Relaxed structures from a DFT study of Os on Mo's site at the 1/2⟨111⟩ edge dislocation in Mo (Im-3m)

They can include metastable forms and reference structures, such as a clean host or a free molecule. Learned potentials proposed many of the starting structures, and made any amorphous part.

The defect in the dipole's cell (Mo608Os), relaxed in PBEsol with the first 427 atoms held:
609
Lattice="39.4671 0 0 0.48 30.9928 -2.5555 0 0 7.6665" pbc="T T T"
Mo 0.737 15.525 -1.279
Mo 3.352 15.666 -1.283
Mo 16.553 15.688 -1.271
Mo 5.978 15.79 -1.285
Mo 13.926 15.808 -1.269
Mo 8.623 15.868 -1.281
Mo 11.278 15.875 -1.274
Mo 29.684 19.533 -1.282
Mo 27.104 19.623 -1.289
Mo 32.266 19.604 -1.273
Mo 24.531 19.795 -1.278
Mo 34.839 19.768 -1.281
Mo 37.435 19.928 -1.289
Mo 21.933 19.953 -1.27
Mo 0.596 20.058 -1.292
Mo 19.305 20.083 -1.265
Mo 3.249 20.169 -1.292
Mo 16.651 20.191 -1.264
Mo 5.921 20.255 -1.288
Mo 8.605 20.305 -1.281
Mo 11.294 20.31 -1.274
Mo 13.979 20.27 -1.267
Mo 27.971 24.166 -1.327
Mo 25.057 24.304 -1.307
Mo 22.265 24.427 -1.293
Mo 37.087 24.398 -1.264
Mo 19.516 24.539 -1.283
Mo 39.84 24.508 -1.276
Mo 3.116 24.606 -1.279
Mo 16.776 24.633 -1.279
Mo 5.853 24.684 -1.278
Mo 8.585 24.732 -1.278
Mo 11.314 24.739 -1.277
Mo 14.043 24.704 -1.277
Mo 28.253 28.445 -1.284
Mo 31.094 28.434 -1.273
Mo 33.944 28.545 -1.273
Mo 25.401 28.574 -1.285
Mo 22.545 28.731 -1.287
Mo 36.798 28.696 -1.271
Mo 39.632 28.833 -1.274
Mo 19.711 28.874 -1.284
Mo 2.982 28.958 -1.275
Mo 16.897 29.002 -1.282
Mo 5.782 29.067 -1.276
Mo 8.563 29.141 -1.276
Mo 14.105 29.103 -1.283
Mo 11.332 29.156 -1.281
Mo 31.349 24.154 -1.236
Mo 34.287 24.279 -1.249
Mo 7.921 9.15 -0.061
Mo 0.536 0.027 -0.001
Mo 17.433 0.123 -0.001
Mo 3.369 0.162 -0.002
Mo 6.193 0.287 -0.003
Mo 14.602 0.259 -0.001
Mo 8.998 0.365 -0.001
Mo 11.792 0.355 -0.001
Mo 37.024 4.211 -0.005
Mo 0.342 4.321 -0.009
Mo 3.151 4.448 -0.015
Mo 6.005 4.602 -0.018
Mo 14.806 4.567 0.015
Mo 11.882 4.737 0
Mo 8.942 4.756 -0.001
Mo 36.887 8.604 0.007
Mo 39.581 8.703 0.005
Mo 2.783 8.817 0
Mo 5.402 8.957 -0.021
Mo 10.372 9.237 0.008
Mo 36.768 13.08 0.011
Mo 39.395 13.207 0.009
Mo 2.541 13.349 0.006
Mo 5.145 13.5 0.004
Mo 7.76 13.626 0.002
Mo 13.021 13.609 -0.001
Mo 10.391 13.67 0
Mo 34.056 17.456 -0.006
Mo 36.662 17.604 -0.008
Mo 39.271 17.75 -0.011
Mo 2.426 17.883 -0.013
Mo 18.353 17.864 0.012
Mo 5.066 17.995 -0.012
Mo 15.719 17.981 0.014
Mo 7.724 18.072 -0.007
Mo 10.396 18.096 0.002
Mo 13.065 18.064 0.01
Mo 28.889 21.777 -0.039
Mo 31.322 21.8 0.047
Mo 26.404 21.953 -0.046
Mo 33.816 21.99 0.031
Mo 23.836 22.123 -0.01
Mo 36.407 22.143 0.001
Mo 21.19 22.253 0.002
Mo 39.064 22.264 -0.007
Mo 2.286 22.367 -0.008
Mo 15.813 22.448 0.007
Mo 18.508 22.36 0.006
Mo 4.986 22.452 -0.007
Mo 7.693 22.509 -0.004
Mo 10.401 22.529 0.001
Mo 13.109 22.507 0.004
Mo 30.154 26.221 -0.002
Mo 27.205 26.314 -0.014
Mo 33.105 26.345 0.016
Mo 24.314 26.489 -0.017
Mo 35.979 26.508 0.014
Mo 21.483 26.634 -0.013
Mo 38.8 26.642 0.008
Mo 2.124 26.756 0.004
Mo 18.688 26.756 -0.007
Mo 4.898 26.854 0.002
Mo 7.657 26.924 0.001
Mo 10.407 26.95 0
Mo 13.156 26.926 -0.003
Mo 15.914 26.857 -0.004
Mo 32.944 30.681 0
Mo 35.763 30.797 -0.001
Mo 38.594 30.931 -0.001
Mo 12.836 9.119 0.058
Mo 4.847 6.682 1.25
Mo 7.726 6.818 1.226
Mo 26.007 24.257 1.242
Mo 36.157 2.006 1.274
Mo 38.969 2.127 1.272
Mo 2.33 2.26 1.269
Mo 5.179 2.408 1.269
Mo 8.033 2.543 1.271
Mo 13.721 2.477 1.281
Mo 10.875 2.571 1.279
Mo 36.044 6.367 1.277
Mo 38.785 6.46 1.275
Mo 2.066 6.567 1.267
Mo 14.068 6.742 1.31
Mo 11.056 6.852 1.3
Mo 35.934 10.801 1.29
Mo 38.594 10.906 1.29
Mo 1.764 11.03 1.288
Mo 4.369 11.178 1.281
Mo 6.945 11.353 1.271
Mo 12.107 11.42 1.286
Mo 9.524 11.462 1.274
Mo 35.846 15.293 1.283
Mo 38.463 15.43 1.279
Mo 1.608 15.573 1.275
Mo 4.225 15.71 1.271
Mo 6.857 15.822 1.271
Mo 14.804 15.772 1.287
Mo 9.509 15.879 1.276
Mo 12.163 15.86 1.284
Mo 30.546 19.54 1.279
Mo 27.963 19.579 1.267
Mo 25.39 19.734 1.272
Mo 33.125 19.651 1.282
Mo 35.701 19.825 1.271
Mo 22.803 19.905 1.283
Mo 20.184 20.042 1.288
Mo 38.308 19.973 1.265
Mo 1.477 20.097 1.264
Mo 4.138 20.201 1.263
Mo 14.872 20.248 1.29
Mo 17.538 20.157 1.291
Mo 6.814 20.276 1.27
Mo 9.502 20.311 1.276
Mo 12.19 20.302 1.284
Mo 29.027 24.149 1.255
Mo 32.351 24.185 1.327
Mo 35.228 24.321 1.302
Mo 23.188 24.387 1.257
Mo 38.007 24.436 1.286
Mo 1.288 24.542 1.279
Mo 20.43 24.503 1.27
Mo 4.029 24.635 1.277
Mo 17.689 24.604 1.276
Mo 6.765 24.704 1.276
Mo 9.495 24.739 1.278
Mo 12.223 24.732 1.278
Mo 14.953 24.684 1.278
Mo 29.2 28.429 1.274
Mo 26.354 28.522 1.272
Mo 32.042 28.46 1.282
Mo 34.896 28.595 1.284
Mo 23.495 28.68 1.269
Mo 37.745 28.743 1.284
Mo 20.653 28.828 1.27
Mo 1.106 28.876 1.282
Mo 3.917 28.997 1.28
Mo 17.833 28.961 1.272
Mo 6.712 29.097 1.28
Mo 12.255 29.145 1.275
Mo 15.033 29.074 1.272
Mo 9.486 29.154 1.278
Mo 37.95 4.246 2.55
Mo 1.275 4.361 2.545
Mo 4.096 4.495 2.539
Mo 6.971 4.659 2.537
Mo 6.254 9.014 2.521
Mo 8.748 9.203 2.507
Mo 34.926 17.504 2.549
Mo 37.531 17.654 2.547
Mo 0.676 17.796 2.544
Mo 3.303 17.923 2.542
Mo 5.95 18.025 2.544
Mo 29.695 21.763 2.547
Mo 27.233 21.879 2.495
Mo 24.703 22.072 2.538
Mo 0.491 22.3 2.548
Mo 3.185 22.398 2.547
Mo 5.887 22.475 2.549
Mo 25.269 26.432 2.539
Mo 22.421 26.589 2.541
Mo 19.617 26.718 2.547
Mo 1.48 0.072 2.554
Mo 4.312 0.206 2.554
Mo 15.544 0.216 2.554
Mo 7.13 0.321 2.553
Mo 12.727 0.331 2.556
Mo 9.93 0.373 2.554
Mo 35.176 4.148 2.552
Mo 12.871 4.684 2.567
Mo 9.923 4.78 2.555
Mo 37.787 8.635 2.562
Mo 1.008 8.739 2.56
Mo 3.665 8.86 2.552
Mo 13.665 9.045 2.599
Mo 11.18 9.222 2.593
Mo 37.646 13.12 2.566
Mo 0.801 13.253 2.564
Mo 3.409 13.399 2.561
Mo 6.015 13.547 2.559
Mo 13.892 13.569 2.553
Mo 8.635 13.652 2.557
Mo 11.269 13.661 2.556
Mo 32.312 17.377 2.552
Mo 19.227 17.82 2.566
Mo 16.6 17.945 2.569
Mo 13.952 18.041 2.567
Mo 8.614 18.086 2.55
Mo 11.287 18.092 2.56
Mo 32.148 21.854 2.614
Mo 34.668 22.046 2.574
Mo 22.076 22.214 2.556
Mo 37.289 22.186 2.553
Mo 19.405 22.326 2.561
Mo 16.712 22.421 2.562
Mo 8.596 22.52 2.553
Mo 11.304 22.526 2.557
Mo 14.012 22.491 2.56
Mo 31.135 26.246 2.554
Mo 28.195 26.261 2.554
Mo 34.071 26.401 2.572
Mo 36.924 26.555 2.568
Mo 39.732 26.682 2.562
Mo 3.05 26.791 2.558
Mo 16.837 26.826 2.55
Mo 5.819 26.882 2.557
Mo 8.574 26.938 2.556
Mo 11.323 26.948 2.554
Mo 14.074 26.907 2.552
Mo 33.881 30.716 2.556
Mo 36.706 30.841 2.555
Mo 39.539 30.976 2.555
Mo 34.292 1.935 3.829
Mo 37.092 2.045 3.829
Mo 0.443 2.17 3.827
Mo 3.277 2.308 3.824
Mo 14.674 2.425 3.839
Mo 6.132 2.458 3.825
Mo 8.98 2.568 3.826
Mo 11.822 2.555 3.837
Mo 36.957 6.397 3.832
Mo 0.233 6.494 3.828
Mo 2.987 6.605 3.816
Mo 5.788 6.724 3.801
Mo 8.73 6.847 3.791
Mo 36.823 10.834 3.845
Mo 39.476 10.945 3.845
Mo 2.636 11.076 3.842
Mo 5.231 11.236 3.833
Mo 7.805 11.399 3.826
Mo 12.967 11.376 3.841
Mo 10.387 11.468 3.835
Mo 34.094 15.213 3.839
Mo 36.719 15.337 3.837
Mo 39.334 15.478 3.833
Mo 2.48 15.62 3.828
Mo 15.679 15.732 3.841
Mo 5.101 15.752 3.825
Mo 7.739 15.848 3.828
Mo 13.045 15.837 3.841
Mo 10.394 15.881 3.835
Mo 28.822 19.548 3.825
Mo 31.406 19.565 3.838
Mo 26.245 19.673 3.825
Mo 33.982 19.707 3.835
Mo 23.668 19.852 3.836
Mo 36.566 19.879 3.825
Mo 21.06 19.999 3.843
Mo 39.184 20.016 3.82
Mo 2.362 20.134 3.819
Mo 18.423 20.121 3.846
Mo 5.028 20.23 3.821
Mo 15.762 20.221 3.846
Mo 7.709 20.293 3.827
Mo 10.398 20.313 3.834
Mo 13.085 20.288 3.841
Mo 30.25 24.149 3.846
Mo 26.979 24.205 3.786
Mo 24.119 24.346 3.808
Mo 21.346 24.466 3.824
Mo 38.925 24.473 3.838
Mo 2.202 24.575 3.833
Mo 18.602 24.572 3.83
Mo 4.942 24.661 3.832
Mo 7.675 24.72 3.832
Mo 10.405 24.741 3.833
Mo 13.133 24.72 3.833
Mo 15.864 24.66 3.832
Mo 30.148 28.426 3.835
Mo 27.305 28.478 3.828
Mo 32.991 28.498 3.837
Mo 24.448 28.627 3.825
Mo 35.848 28.646 3.84
Mo 21.598 28.781 3.825
Mo 38.689 28.789 3.839
Mo 2.045 28.918 3.836
Mo 18.771 28.919 3.827
Mo 4.851 29.034 3.835
Mo 15.964 29.04 3.828
Mo 7.638 29.122 3.835
Mo 13.179 29.128 3.829
Mo 10.409 29.159 3.832
Mo 12.106 6.833 3.881
Mo 33.33 24.232 3.87
Mo 36.161 24.359 3.853
Mo 2.425 0.117 5.11
Mo 5.254 0.248 5.109
Mo 16.488 0.17 5.109
Mo 8.065 0.348 5.109
Mo 13.663 0.298 5.111
Mo 10.86 0.369 5.109
Mo 36.099 4.179 5.106
Mo 38.878 4.283 5.103
Mo 2.211 4.403 5.099
Mo 5.047 4.546 5.093
Mo 13.843 4.626 5.127
Mo 7.948 4.712 5.099
Mo 10.895 4.772 5.108
Mo 38.685 8.668 5.117
Mo 1.898 8.776 5.114
Mo 4.54 8.907 5.101
Mo 7.095 9.082 5.061
Mo 9.574 9.234 5.087
Mo 35.888 13.042 5.121
Mo 38.521 13.163 5.121
Mo 1.672 13.3 5.119
Mo 4.277 13.45 5.115
Mo 14.762 13.523 5.107
Mo 6.886 13.59 5.114
Mo 12.146 13.64 5.111
Mo 9.513 13.667 5.112
Mo 33.185 17.413 5.106
Mo 35.794 17.554 5.105
Mo 38.4 17.703 5.101
Mo 1.55 17.84 5.099
Mo 17.478 17.906 5.124
Mo 4.184 17.96 5.098
Mo 14.837 18.013 5.123
Mo 6.836 18.051 5.101
Mo 9.504 18.094 5.109
Mo 12.177 18.081 5.118
Mo 28.059 21.819 5.053
Mo 30.495 21.768 5.135
Mo 25.558 22.018 5.081
Mo 35.532 22.096 5.119
Mo 22.958 22.17 5.108
Mo 38.174 22.226 5.106
Mo 1.388 22.334 5.103
Mo 20.299 22.291 5.116
Mo 4.085 22.426 5.103
Mo 17.611 22.392 5.118
Mo 6.79 22.494 5.105
Mo 9.499 22.527 5.11
Mo 12.207 22.519 5.113
Mo 14.913 22.471 5.117
Mo 29.181 26.228 5.112
Mo 32.129 26.291 5.121
Mo 26.233 26.372 5.093
Mo 23.365 26.541 5.095
Mo 35.029 26.457 5.126
Mo 37.864 26.6 5.121
Mo 1.196 26.72 5.116
Mo 20.548 26.677 5.101
Mo 3.974 26.824 5.113
Mo 17.761 26.792 5.105
Mo 6.739 26.905 5.112
Mo 9.491 26.947 5.111
Mo 12.239 26.94 5.108
Mo 14.993 26.884 5.107
Mo 32.009 30.654 5.112
Mo 34.821 30.755 5.111
Mo 37.65 30.886 5.111
Mo 12.011 9.179 5.168
Mo 32.975 21.922 5.159
Mo 6.746 6.771 6.35
Mo 35.223 1.969 6.385
Mo 38.03 2.085 6.383
Mo 1.385 2.214 6.382
Mo 4.227 2.357 6.38
Mo 15.628 2.372 6.396
Mo 7.084 2.505 6.384
Mo 12.77 2.521 6.391
Mo 9.927 2.575 6.386
Mo 37.871 6.428 6.387
Mo 1.149 6.53 6.381
Mo 3.913 6.644 6.367
Mo 13.098 6.794 6.433
Mo 9.837 6.851 6.375
Mo 37.71 10.868 6.401
Mo 0.888 10.987 6.401
Mo 3.505 11.125 6.396
Mo 6.089 11.297 6.385
Mo 13.826 11.325 6.396
Mo 8.665 11.438 6.381
Mo 11.248 11.452 6.396
Mo 34.971 15.251 6.394
Mo 37.592 15.383 6.391
Mo 19.166 15.546 -1.276
Mo 25.998 4.095 0.002
Mo 28.745 4.061 -0.005
Mo 31.497 4.064 -0.001
Mo 34.254 4.12 -0.003
Mo 23.235 4.169 0.008
Mo 20.46 4.283 0.007
Mo 17.655 4.411 0.012
Mo 26.064 8.509 0.01
Mo 28.759 8.474 0.008
Mo 31.474 8.481 0.004
Mo 34.185 8.527 0.006
Mo 23.373 8.578 -0.039
Mo 20.671 8.673 -0.011
Mo 17.996 8.785 -0.004
Mo 15.368 8.926 0.015
Mo 28.779 12.9 -0.011
Mo 31.456 12.915 0.004
Mo 26.117 12.954 -0.014
Mo 34.121 12.977 0.01
Mo 23.47 13.061 -0.01
Mo 20.845 13.177 -0.012
Mo 18.233 13.319 -0.008
Mo 15.631 13.473 -0.004
Mo 28.803 17.338 -0.002
Mo 31.436 17.349 -0.004
Mo 26.179 17.429 0
Mo 23.573 17.576 0.003
Mo 20.97 17.726 0.008
Mo 30.144 30.629 -0.001
Mo 27.349 30.668 -0.002
Mo 24.531 30.784 -0.001
Mo 21.697 30.924 -0.001
Mo 30.586 1.849 1.275
Mo 25.041 1.925 1.281
Mo 27.819 1.857 1.28
Mo 33.362 1.905 1.274
Mo 22.243 2.04 1.281
Mo 19.424 2.172 1.284
Mo 16.581 2.319 1.284
Mo 25.121 6.32 1.278
Mo 27.846 6.271 1.279
Mo 30.576 6.263 1.279
Mo 33.307 6.298 1.278
Mo 22.39 6.398 1.276
Mo 19.646 6.496 1.281
Mo 16.887 6.613 1.295
Mo 25.2 10.749 1.265
Mo 27.878 10.697 1.274
Mo 30.569 10.689 1.28
Mo 33.257 10.725 1.286
Mo 22.537 10.84 1.26
Mo 19.889 10.955 1.263
Mo 17.27 11.093 1.269
Mo 14.682 11.264 1.28
Mo 27.908 15.137 1.271
Mo 30.562 15.12 1.276
Mo 25.268 15.228 1.268
Mo 33.214 15.18 1.283
Mo 22.647 15.354 1.271
Mo 20.036 15.497 1.278
Mo 17.426 15.642 1.284
Mo 21.574 8.638 2.538
Mo 24.257 8.553 2.534
Mo 18.885 8.745 2.549
Mo 27.008 12.941 2.54
Mo 24.355 13.015 2.542
Mo 21.723 13.127 2.547
Mo 19.103 13.27 2.545
Mo 18.379 0.076 2.554
Mo 24.163 4.146 2.56
Mo 26.921 4.068 2.553
Mo 29.665 4.052 2.555
Mo 32.416 4.078 2.553
Mo 21.395 4.251 2.566
Mo 18.594 4.365 2.565
Mo 15.762 4.51 2.57
Mo 26.951 8.493 2.583
Mo 29.668 8.472 2.559
Mo 32.38 8.492 2.56
Mo 35.087 8.55 2.562
Mo 16.236 8.875 2.561
Mo 29.675 12.903 2.553
Mo 32.347 12.93 2.562
Mo 35.006 13.008 2.566
Mo 16.498 13.422 2.551
Mo 29.681 17.33 2.553
Mo 27.051 17.39 2.555
Mo 24.441 17.524 2.558
Mo 21.839 17.677 2.562
Mo 28.282 30.645 2.554
Mo 31.076 30.636 2.555
Mo 25.473 30.74 2.554
Mo 22.643 30.877 2.555
Mo 28.743 1.844 3.834
Mo 25.969 1.897 3.837
Mo 31.51 1.861 3.83
Mo 23.178 1.998 3.837
Mo 20.366 2.126 3.838
Mo 17.531 2.268 3.84
Mo 26.034 6.287 3.827
Mo 28.757 6.263 3.836
Mo 31.486 6.27 3.834
Mo 34.22 6.318 3.833
Mo 23.316 6.385 3.843
Mo 20.562 6.464 3.835
Mo 17.809 6.572 3.844
Mo 26.097 10.739 3.817
Mo 28.775 10.689 3.832
Mo 31.465 10.696 3.837
Mo 34.152 10.747 3.843
Mo 23.434 10.79 3.826
Mo 20.769 10.913 3.818
Mo 18.139 11.045 3.821
Mo 15.541 11.203 3.831
Mo 28.794 15.125 3.828
Mo 31.448 15.133 3.835
Mo 26.145 15.19 3.823
Mo 23.518 15.309 3.825
Mo 20.906 15.449 3.83
Mo 18.296 15.594 3.837
Mo 15.018 6.694 3.859
Mo 19.325 0.028 5.11
Mo 25.081 4.118 5.114
Mo 27.833 4.064 5.111
Mo 30.582 4.055 5.109
Mo 33.334 4.097 5.109
Mo 22.316 4.21 5.116
Mo 19.528 4.323 5.119
Mo 16.711 4.458 5.125
Os 25.16 8.529 5.106
Mo 27.878 8.48 5.111
Mo 30.581 8.475 5.116
Mo 33.281 8.508 5.117
Mo 22.451 8.607 5.1
Mo 35.987 8.576 5.118
Mo 19.768 8.709 5.1
Mo 17.116 8.829 5.111
Mo 14.513 8.98 5.137
Mo 27.893 12.916 5.102
Mo 30.567 12.905 5.112
Mo 25.235 12.983 5.097
Mo 33.235 12.95 5.119
Mo 22.596 13.09 5.098
Mo 19.973 13.223 5.1
Mo 17.366 13.37 5.104
Mo 30.558 17.334 5.108
Mo 27.925 17.358 5.11
Mo 25.309 17.475 5.113
Mo 22.706 17.627 5.116
Mo 20.099 17.773 5.12
Mo 29.214 30.632 5.111
Mo 26.411 30.702 5.109
Mo 23.586 30.828 5.111
Mo 20.751 30.972 5.11
Mo 29.664 1.844 6.389
Mo 26.895 1.873 6.391
Mo 32.435 1.88 6.385
Mo 24.111 1.961 6.392
Mo 21.304 2.081 6.393
Mo 18.478 2.219 6.395
Mo 24.208 6.33 6.395
Mo 26.926 6.298 6.38
Mo 29.666 6.263 6.389
Mo 32.398 6.281 6.39
Mo 35.131 6.341 6.389
Mo 21.475 6.429 6.387
Mo 18.73 6.534 6.395
Mo 15.956 6.652 6.411
Mo 26.971 10.692 6.371
Mo 29.671 10.685 6.388
Mo 32.363 10.709 6.396
Mo 24.306 10.786 6.38
Mo 35.043 10.772 6.4
Mo 21.652 10.876 6.371
Mo 19.013 10.999 6.376
Mo 16.403 11.146 6.383
Mo 29.677 15.117 6.386
Mo 27.026 15.161 6.38
Mo 32.332 15.153 6.392
Mo 24.392 15.265 6.379
Mo 21.775 15.403 6.384

The defect in the perfect supercell (Mo215Os), relaxed in PBEsol with the first 40 atoms held:
216
Lattice="21.6841 0 0 10.8421 19.9182 3.8332 0 0 7.6665" pbc="T T T"
Mo 13.553 0 0
Mo 14.456 0 2.556
Mo 14.456 8.853 2.556
Mo 9.035 13.279 2.556
Mo 11.746 13.279 2.556
Mo 14.456 13.279 2.556
Mo 17.167 13.279 2.556
Mo 13.553 2.213 3.833
Mo 13.553 6.639 3.833
Mo 13.553 11.066 3.833
Mo 21.684 15.492 3.833
Mo 24.395 15.492 3.833
Mo 27.105 15.492 3.833
Mo 12.649 0 5.111
Mo 12.649 8.853 5.111
Mo 9.939 13.279 5.111
Mo 12.649 13.279 5.111
Mo 15.36 13.279 5.111
Mo 18.07 13.279 5.111
Mo 23.491 17.705 5.111
Mo 26.202 17.705 5.111
Mo 11.746 11.066 6.389
Mo 14.456 11.066 6.389
Mo 19.877 15.492 6.389
Mo 22.588 15.492 6.389
Mo 25.298 15.492 6.389
Mo 28.009 15.492 6.389
Mo 13.553 8.853 7.667
Mo 10.842 13.279 7.667
Mo 13.553 13.279 7.667
Mo 16.263 13.279 7.667
Mo 24.395 17.705 7.667
Mo 12.649 11.066 8.944
Mo 15.36 11.066 8.944
Mo 20.781 15.492 8.944
Mo 23.491 15.492 8.944
Mo 26.202 15.492 8.944
Mo 28.912 15.492 8.944
Mo 22.588 17.705 10.222
Mo 25.298 17.705 10.222
Mo 0.003 0.003 0.001
Mo 2.711 0.004 0.001
Mo 8.131 0.002 0
Mo 10.842 0 0.001
Mo 16.264 0.001 0
Mo 18.975 0.001 0
Mo 1.803 2.203 1.286
Mo 4.501 2.235 1.269
Mo 7.225 2.217 1.279
Mo 9.939 2.212 1.28
Mo 12.649 2.214 1.278
Mo 15.36 2.213 1.278
Mo 18.072 2.214 1.277
Mo 20.784 2.214 1.275
Mo 7.226 6.637 1.278
Mo 9.939 6.64 1.28
Mo 12.649 6.639 1.278
Mo 15.36 6.639 1.277
Mo 18.072 6.639 1.277
Mo 23.487 6.649 1.285
Mo 22.6 4.425 2.525
Mo 3.613 0.005 2.556
Mo 6.318 0.01 2.551
Mo 9.033 0.001 2.557
Mo 11.745 0 2.556
Mo 17.168 0 2.556
Mo 19.879 0.002 2.556
Mo 3.616 4.427 2.573
Mo 6.315 4.427 2.565
Mo 9.033 4.427 2.557
Mo 11.745 4.426 2.557
Mo 14.457 4.426 2.555
Mo 17.167 4.426 2.554
Mo 19.88 4.426 2.553
Mo 6.319 8.844 2.551
Mo 25.296 8.849 2.556
Mo 9.034 8.852 2.557
Mo 11.745 8.853 2.556
Mo 17.167 8.852 2.556
Mo 19.878 8.851 2.555
Mo 22.585 8.857 2.56
Mo 19.877 13.278 2.555
Mo 22.587 13.278 2.556
Mo 25.298 13.278 2.555
Mo 28.009 13.278 2.556
Mo 2.711 2.217 3.834
Mo 5.418 2.216 3.836
Mo 8.13 2.216 3.836
Mo 10.841 2.213 3.834
Mo 16.264 2.213 3.833
Mo 18.976 2.214 3.833
Mo 21.688 2.215 3.832
Mo 5.418 6.638 3.835
Mo 8.13 6.639 3.835
Mo 10.841 6.639 3.834
Mo 16.264 6.639 3.833
Mo 18.976 6.637 3.832
Mo 21.688 6.637 3.831
Mo 24.395 6.636 3.835
Mo 8.13 11.064 3.832
Mo 10.842 11.066 3.833
Mo 16.263 11.066 3.833
Mo 18.976 11.064 3.835
Mo 21.684 11.063 3.834
Mo 24.395 11.066 3.833
Mo 27.104 11.063 3.833
Mo 10.843 15.493 3.834
Mo 13.553 15.492 3.834
Mo 16.263 15.493 3.834
Mo 18.974 15.493 3.834
Mo 29.816 15.492 3.833
Mo 1.809 0.004 5.112
Mo 7.227 0.002 5.112
Mo 9.939 0.001 5.111
Mo 15.36 0 5.111
Mo 18.072 0.001 5.11
Mo 20.787 0.009 5.117
Mo 4.506 4.428 5.144
Mo 7.226 4.427 5.114
Mo 9.939 4.427 5.113
Mo 12.649 4.426 5.112
Mo 15.361 4.426 5.11
Mo 18.073 4.426 5.11
Mo 20.791 4.425 5.104
Mo 23.489 4.426 5.095
Mo 20.788 8.842 5.117
Mo 23.492 8.849 5.112
Mo 7.226 8.851 5.112
Mo 9.938 8.852 5.112
Mo 15.36 8.852 5.111
Mo 18.072 8.852 5.11
Mo 26.205 8.859 5.107
Mo 7.228 13.278 5.111
Mo 20.781 13.278 5.111
Mo 23.492 13.278 5.111
Mo 26.202 13.279 5.11
Mo 9.938 17.705 5.112
Mo 12.65 17.707 5.112
Mo 15.359 17.707 5.111
Mo 18.069 17.707 5.111
Mo 20.78 17.706 5.111
Mo 28.913 17.706 5.112
Mo 3.618 2.204 6.382
Mo 6.323 2.216 6.393
Mo 9.034 2.214 6.39
Mo 11.746 2.213 6.39
Mo 14.457 2.213 6.388
Mo 17.167 2.213 6.387
Mo 19.88 2.216 6.389
Mo 22.604 2.233 6.4
Mo 6.323 6.639 6.394
Mo 9.033 6.639 6.39
Mo 11.746 6.64 6.39
Mo 14.457 6.639 6.388
Mo 17.167 6.64 6.387
Mo 19.881 6.636 6.388
Mo 22.606 6.618 6.4
Mo 25.302 6.651 6.381
Mo 6.325 11.066 6.389
Mo 9.035 11.065 6.388
Mo 17.168 11.065 6.389
Mo 19.878 11.064 6.389
Mo 22.588 11.064 6.39
Mo 25.298 11.064 6.389
Mo 9.036 15.493 6.389
Mo 11.745 15.492 6.39
Mo 14.456 15.493 6.389
Mo 17.167 15.493 6.389
Mo 11.743 19.912 6.394
Mo 5.419 0.004 7.666
Os 2.711 4.426 7.668
Mo 5.433 4.428 7.668
Mo 8.139 4.426 7.672
Mo 10.84 4.427 7.668
Mo 13.553 4.426 7.667
Mo 16.265 4.426 7.666
Mo 18.967 4.426 7.663
Mo 21.672 4.425 7.665
Mo 5.419 8.85 7.666
Mo 21.686 8.849 7.667
Mo 24.395 8.849 7.667
Mo 8.131 8.852 7.667
Mo 10.841 8.852 7.667
Mo 16.264 8.852 7.666
Mo 18.975 8.851 7.667
Mo 8.132 13.278 7.667
Mo 18.974 13.278 7.667
Mo 21.684 13.278 7.666
Mo 24.395 13.279 7.666
Mo 27.105 13.278 7.666
Mo 10.843 17.709 7.667
Mo 13.553 17.704 7.668
Mo 16.263 17.708 7.666
Mo 18.972 17.707 7.666
Mo 21.684 17.706 7.666
Mo 27.106 17.705 7.667
Mo 29.818 17.707 7.668
Mo 4.502 6.62 8.936
Mo 20.783 6.637 8.941
Mo 7.227 11.064 8.945
Mo 9.938 11.065 8.944
Mo 18.071 11.065 8.945
Mo 20.78 11.065 8.945
Mo 23.491 11.064 8.944
Mo 26.201 11.065 8.944
Mo 9.939 15.492 8.945
Mo 12.649 15.493 8.945
Mo 15.36 15.492 8.945
Mo 18.07 15.493 8.944
Mo 15.362 19.914 8.941
Mo 11.746 17.706 10.223
Mo 14.456 17.707 10.223
Mo 17.167 17.706 10.222
Mo 19.877 17.706 10.222
Mo 28.01 17.706 10.222
Mo 30.72 17.707 10.222
